Relaxed structures: I41/a SrAu2O4(110) on P41212 SiO2(101)

2 cells of SrAu2O4(110) on 2 of SiO2(101), with [1-10] along [10-1]; the film is strained by −2.9% and −3.2% in the plane and +3.6% along its normal. The learned potential PET-MAD placed the film on the substrate, for up to three pairs of terminations. DFT then relaxed up to 6 Å on each side of the interface, with the rest of the substrate held and the rest of the film rigid, and the same atoms of each slab alone.

The interface (36 Au, 152 O, 40 Si and 18 Sr atoms), relaxed in r2SCAN+rVV10:
246
Lattice="0 8.4577 0 -9.9073 0 0 0 0 56" pbc="T T F"
O -6 5.023 7.578
O -1.046 5.023 7.578
O -5.987 7.579 8.731
O -1.033 7.579 8.731
Si -5.699 5.911 8.793
Si -0.746 5.911 8.793
O -9.085 5.942 9.334
O -4.131 5.942 9.334
O -7.79 0.856 9.544
O -2.837 0.856 9.544
O -5.351 1.629 9.543
O -0.398 1.629 9.543
Si -8.799 2.041 9.651
Si -3.845 2.041 9.651
Si -6.271 0.254 9.779
Si -1.317 0.254 9.779
O -8.336 3.469 9.996
O -3.382 3.469 9.996
O -6.581 5.465 10.155
O -1.627 5.465 10.155
Si -8.128 5.123 10.287
Si -3.174 5.123 10.287
O -6.119 8.297 11.321
O -1.165 8.297 11.321
O -8.586 5.317 11.813
O -3.632 5.317 11.813
Si -5.92 0.318 12.859
Si -0.966 0.318 12.859
O -6.254 1.9 12.861
O -1.3 1.9 12.861
O -9.338 0.077 13.291
O -4.385 0.077 13.291
Si -8.943 4.868 13.301
Si -3.989 4.868 13.301
O -5.523 4.381 13.395
O -0.569 4.381 13.395
O -7.999 3.646 13.768
O -3.046 3.646 13.768
Si -6.466 3.158 13.861
Si -1.513 3.158 13.861
O -6.862 7.95 13.871
O -1.908 7.95 13.871
O -8.733 6.131 14.281
O -3.779 6.131 14.281
Si -8.395 7.708 14.305
Si -3.441 7.708 14.305
O -6.128 2.687 15.366
O -1.174 2.687 15.366
O -8.605 8.242 15.811
O -3.651 8.242 15.811
Si -5.918 3.22 16.872
Si -0.964 3.22 16.872
O -6.256 4.797 16.897
O -1.303 4.797 16.897
O -9.338 2.978 17.306
O -4.385 2.978 17.306
Si -8.943 7.77 17.317
Si -3.989 7.77 17.317
O -5.523 7.282 17.41
O -0.569 7.282 17.41
O -7.999 6.547 17.783
O -3.046 6.547 17.783
O -6.862 2.393 17.887
O -1.908 2.393 17.887
Si -6.466 6.06 17.876
Si -1.513 6.06 17.876
O -8.733 0.575 18.296
O -3.779 0.575 18.296
Si -8.395 2.152 18.32
Si -3.441 2.152 18.32
O -6.128 5.588 19.381
O -1.174 5.588 19.381
O -8.605 2.685 19.827
O -3.651 2.685 19.827
Si -5.918 6.121 20.887
Si -0.964 6.121 20.887
O -6.256 7.698 20.912
O -1.303 7.698 20.912
Si -8.943 2.213 21.332
Si -3.989 2.213 21.332
O -9.338 5.88 21.321
O -4.385 5.88 21.321
O -5.523 1.726 21.425
O -0.569 1.726 21.425
O -7.999 0.991 21.798
O -3.046 0.991 21.798
Si -6.466 0.503 21.891
Si -1.513 0.503 21.891
O -6.862 5.295 21.902
O -1.908 5.295 21.902
O -8.748 3.484 22.315
O -3.733 3.453 22.302
Si -3.457 5.035 22.335
Si -8.399 5.064 22.341
O -6.077 0.001 23.375
O -1.012 0.15 23.369
O -8.686 5.66 23.815
O -3.81 5.399 23.866
Si -0.641 0.33 24.916
Si -5.672 0.407 24.899
O -5.961 1.992 25.023
O -4.102 0.074 25.135
O -9.005 0.111 25.249
Si -8.761 5.096 25.329
O -0.975 1.909 25.355
O -7.882 3.765 25.377
Si -3.999 4.932 25.409
O -0.423 4.587 25.549
Si -1.393 3.376 25.646
O -2.922 3.683 25.685
O -1.594 7.769 25.673
O -5.405 4.346 25.897
O -6.563 8.021 25.947
Si -6.525 3.144 26.019
Si -3.138 7.756 26.219
O -3.589 6.196 26.257
O -8.456 6.254 26.378
Si -8.1 7.858 26.448
O -6.829 2.622 27.491
O -3.079 8.402 27.654
O -8.47 8.42 27.892
Au -8.652 2.015 28.381
O -9.32 3.855 28.563
Au -4.003 7.133 28.923
O -2.461 5.902 29.092
O -5.194 0.481 29.345
Sr -0.587 7.423 29.53
Sr -5.208 3.153 29.596
O -9.86 1.378 29.839
O -7.099 4.714 29.807
O -4.806 5.804 30.177
O -2.474 0.538 30.251
Au -8.871 4.168 30.494
Au -1.623 2.276 30.591
Au -6.609 6.443 30.692
Au -4.275 0.198 31.083
O -8.436 7.142 31.122
O -0.79 3.95 31.234
O -3.304 3.084 31.259
Sr -2.848 5.513 31.762
O -6.03 8.04 31.776
Sr -7.893 1.177 31.888
O -5.84 2.818 32.073
O -0.914 7.099 32.114
O -8.366 3.793 32.404
O -3.398 7.914 32.73
Au -6.585 4.469 32.95
Au -9.089 6.563 32.928
Au -1.629 0.269 33.041
Au -4.087 2.384 32.978
O -9.765 1.065 33.497
O -4.824 5.227 33.484
O -7.361 6.079 33.811
O -2.356 1.939 33.858
Sr -0.377 3.491 34.079
Sr -5.376 7.639 34.187
O -7.331 0.803 34.375
O -2.377 5.031 34.375
O -4.831 1.69 34.691
O -9.785 5.918 34.691
Au -9.069 0.328 35.231
Au -6.591 2.441 35.233
Au -4.116 4.557 35.231
Au -1.637 6.67 35.233
O -8.35 3.191 35.774
O -3.397 7.42 35.774
O -5.85 4.077 36.09
O -0.896 8.306 36.09
Sr -2.885 1.385 36.364
Sr -7.839 5.613 36.364
O -0.893 2.922 36.635
O -5.847 7.151 36.635
O -3.399 3.808 36.953
O -8.353 8.037 36.953
Au -6.591 0.327 37.495
Au -9.067 2.441 37.495
Au -1.638 4.556 37.495
Au -4.113 6.67 37.495
O -4.829 1.077 38.032
O -9.783 5.306 38.032
O -7.335 1.96 38.356
O -2.381 6.189 38.356
Sr -5.341 3.496 38.625
Sr -0.388 7.725 38.625
O -2.377 0.803 38.899
O -7.331 5.031 38.899
O -9.785 1.69 39.215
O -4.831 5.918 39.215
Au -4.116 0.328 39.755
Au -1.637 2.441 39.757
Au -9.069 4.557 39.755
Au -6.591 6.67 39.757
O -3.397 3.191 40.298
O -8.35 7.42 40.298
O -0.896 4.077 40.615
O -5.85 8.306 40.615
Sr -7.839 1.385 40.888
Sr -2.885 5.613 40.888
O -5.847 2.922 41.159
O -0.893 7.151 41.159
O -8.353 3.808 41.477
O -3.399 8.037 41.477
Au -1.638 0.327 42.019
Au -4.113 2.441 42.019
Au -6.591 4.556 42.019
Au -9.067 6.67 42.019
O -9.783 1.077 42.556
O -4.829 5.306 42.556
O -2.381 1.96 42.881
O -7.335 6.189 42.881
Sr -0.377 3.533 43.161
Sr -5.33 7.762 43.161
O -7.345 0.868 43.456
O -2.391 5.097 43.456
O -4.861 1.736 43.742
O -9.814 5.965 43.742
Au -9.076 0.4 44.315
Au -6.614 2.503 44.324
Au -4.122 4.629 44.315
Au -1.66 6.732 44.324
O -8.357 3.271 44.916
O -3.404 7.5 44.916
O -5.867 4.15 45.167
O -0.913 8.379 45.167
Sr -2.878 1.508 45.272
Sr -7.832 5.737 45.272
O -0.944 3.107 45.679
O -5.898 7.336 45.679
O -3.411 3.933 46.065
O -8.365 8.162 46.065
Au -6.627 0.476 46.642
Au -9.201 2.546 46.622
Au -1.673 4.705 46.642
Au -4.247 6.775 46.622
O -4.735 1.231 46.988
O -9.689 5.459 46.988
O -7.444 2.087 47.481
O -2.49 6.316 47.481
Sr -5.411 3.584 47.623
Sr -0.458 7.813 47.623
O -0.284 1.759 48.192
O -5.238 5.988 48.192
Au -2.283 1.773 48.274
Au -7.236 6.002 48.274
O -4.303 1.519 48.388
O -9.257 5.748 48.388

The strained slab of I41/a SrAu2O4(110) alone (36 Au, 72 O and 18 Sr atoms), relaxed in r2SCAN+rVV10:
126
Lattice="0 8.4577 0 -9.9073 0 0 0 0 34.56" pbc="T T F"
O -6.936 2.31 6.97
Au -8.541 2.33 7.882
Au -3.894 7.019 8.081
O -9.76 3.893 8.154
O -4.986 0.343 8.283
O -2.344 5.888 8.424
Sr -5.341 3.14 8.682
Sr -0.481 7.401 8.893
O -7.29 4.74 9.13
O -2.422 0.486 9.226
O -4.864 5.668 9.233
O -9.791 1.392 9.252
Au -1.634 2.203 9.85
Au -6.6 6.449 9.882
Au -9.035 4.21 9.965
Au -4.204 0.182 10.111
O -3.399 2.991 10.395
O -8.364 7.191 10.41
O -0.888 3.8 10.767
O -5.956 8.101 10.852
Sr -2.876 5.425 10.973
Sr -7.898 1.226 11.132
O -5.87 2.834 11.296
O -0.909 7.046 11.355
O -8.357 3.777 11.809
O -3.411 7.923 11.824
Au -1.645 0.239 12.235
Au -4.125 2.352 12.162
Au -6.57 4.482 12.215
Au -9.065 6.565 12.184
O -9.79 1.029 12.73
O -4.798 5.241 12.704
O -2.394 1.893 13.047
O -7.327 6.116 13.062
Sr -0.413 3.453 13.35
Sr -5.351 7.661 13.366
O -7.332 0.793 13.601
O -2.378 5.022 13.601
O -4.832 1.68 13.917
O -9.786 5.909 13.917
Au -9.071 0.318 14.457
Au -6.592 2.431 14.459
Au -4.117 4.547 14.457
Au -1.639 6.66 14.459
O -8.352 3.182 15
O -3.398 7.411 15
O -5.851 4.068 15.317
O -0.898 8.297 15.317
Sr -2.886 1.375 15.59
Sr -7.84 5.604 15.59
O -0.895 2.913 15.861
O -5.848 7.142 15.861
O -3.4 3.798 16.179
O -8.354 8.027 16.179
Au -6.593 0.317 16.721
Au -9.068 2.432 16.721
Au -1.639 4.546 16.721
Au -4.114 6.661 16.721
O -4.831 1.067 17.258
O -9.784 5.296 17.258
O -7.336 1.95 17.582
O -2.382 6.179 17.582
Sr -5.343 3.487 17.851
Sr -0.389 7.716 17.851
O -2.378 0.793 18.126
O -7.332 5.022 18.126
O -9.786 1.68 18.441
O -4.832 5.909 18.441
Au -4.117 0.318 18.981
Au -1.639 2.431 18.983
Au -9.071 4.547 18.981
Au -6.592 6.66 18.983
O -3.398 3.182 19.524
O -8.352 7.411 19.524
O -0.898 4.068 19.841
O -5.851 8.297 19.841
Sr -7.84 1.375 20.114
Sr -2.886 5.604 20.114
O -5.848 2.913 20.385
O -0.895 7.142 20.385
O -8.354 3.798 20.703
O -3.4 8.027 20.703
Au -1.639 0.317 21.245
Au -4.114 2.432 21.245
Au -6.593 4.546 21.245
Au -9.068 6.661 21.245
O -9.784 1.067 21.783
O -4.831 5.296 21.783
O -2.382 1.95 22.107
O -7.336 6.179 22.107
Sr -0.378 3.524 22.387
Sr -5.332 7.753 22.387
O -7.346 0.859 22.683
O -2.393 5.087 22.683
O -4.862 1.726 22.968
O -9.816 5.955 22.968
Au -9.077 0.391 23.541
Au -4.124 4.62 23.541
Au -6.615 2.494 23.55
Au -1.662 6.723 23.55
O -8.359 3.261 24.142
O -3.405 7.49 24.142
O -5.868 4.141 24.393
O -0.914 8.369 24.393
Sr -2.879 1.498 24.498
Sr -7.833 5.727 24.498
O -0.946 3.098 24.905
O -5.899 7.327 24.905
O -3.412 3.924 25.292
O -8.366 8.153 25.292
Au -9.202 2.537 25.848
Au -4.249 6.765 25.848
Au -6.628 0.467 25.868
Au -1.674 4.696 25.868
O -4.737 1.221 26.214
O -9.69 5.45 26.214
O -7.445 2.078 26.708
O -2.491 6.307 26.708
Sr -5.413 3.575 26.849
Sr -0.459 7.804 26.849
O -0.285 1.75 27.418
O -5.239 5.978 27.418
Au -2.284 1.764 27.5
Au -7.238 5.992 27.5
O -4.304 1.51 27.614
O -9.258 5.739 27.614
